Relaxed point defects in CdTe (F-43m)

Each is one defect in a periodic cell, named by the atoms that it adds and removes. Nearby atoms may have rearranged, and its site needn't be the most stable one. Unless it was free, the lattice is the bulk crystal's, which may come from another functional.

One Cd vacancy (Cd31Te32), relaxed in r2SCAN+rVV10:
63
Lattice="0 13.0402 0 -13.0402 0 0 -13.0402 13.0402 13.0402" pbc="T T T"
Cd -6.52 0 0
Cd -6.52 6.52 0
Cd 0 6.52 0
Cd -9.865 3.175 0.078
Cd -3.175 9.865 0.078
Te -11.581 1.459 1.459
Te -1.459 11.581 1.459
Te -4.865 1.625 1.625
Te -8.167 4.873 1.62
Te -1.625 4.865 1.625
Te -11.415 8.176 1.625
Te -4.873 8.167 1.62
Te -8.176 11.415 1.625
Cd -12.962 3.175 3.175
Cd -6.515 3.245 3.245
Cd -9.796 6.525 3.245
Cd -3.245 6.515 3.245
Cd -6.525 9.796 3.245
Cd -13.118 9.865 3.175
Cd -3.175 12.962 3.175
Cd -9.865 13.118 3.175
Te -11.42 4.873 4.873
Te -4.888 4.888 4.888
Te -14.661 8.167 4.873
Te -8.153 8.153 4.888
Te -11.415 11.415 4.865
Te -4.873 11.42 4.873
Te -14.665 14.665 4.865
Te -8.167 14.661 4.873
Cd -13.04 6.52 6.52
Cd -6.52 6.52 6.52
Cd -16.285 9.796 6.525
Cd -9.796 9.796 6.515
Cd -13.04 13.04 6.52
Cd -6.52 13.04 6.52
Cd -16.285 16.285 6.515
Cd -9.796 16.285 6.525
Te -17.928 8.153 8.153
Te -11.42 8.167 8.167
Te -14.665 11.415 8.176
Te -8.167 11.42 8.167
Te -17.914 14.661 8.167
Te -11.415 14.665 8.176
Te -14.661 17.914 8.167
Te -8.153 17.928 8.153
Cd -19.555 9.796 9.796
Cd -19.565 16.285 9.796
Cd -16.285 19.565 9.796
Cd -9.796 19.555 9.796
Cd -12.962 9.865 9.865
Cd -9.865 12.962 9.865
Cd -16.215 13.118 9.865
Cd -13.118 16.215 9.865
Te -17.905 11.415 11.415
Te -21.216 14.665 11.415
Te -17.914 17.914 11.42
Te -11.415 17.905 11.415
Te -21.207 21.207 11.42
Te -14.665 21.216 11.415
Te -11.581 11.581 11.581
Te -14.499 14.499 11.581
Cd -16.215 16.215 12.962
Cd -22.905 22.905 12.962
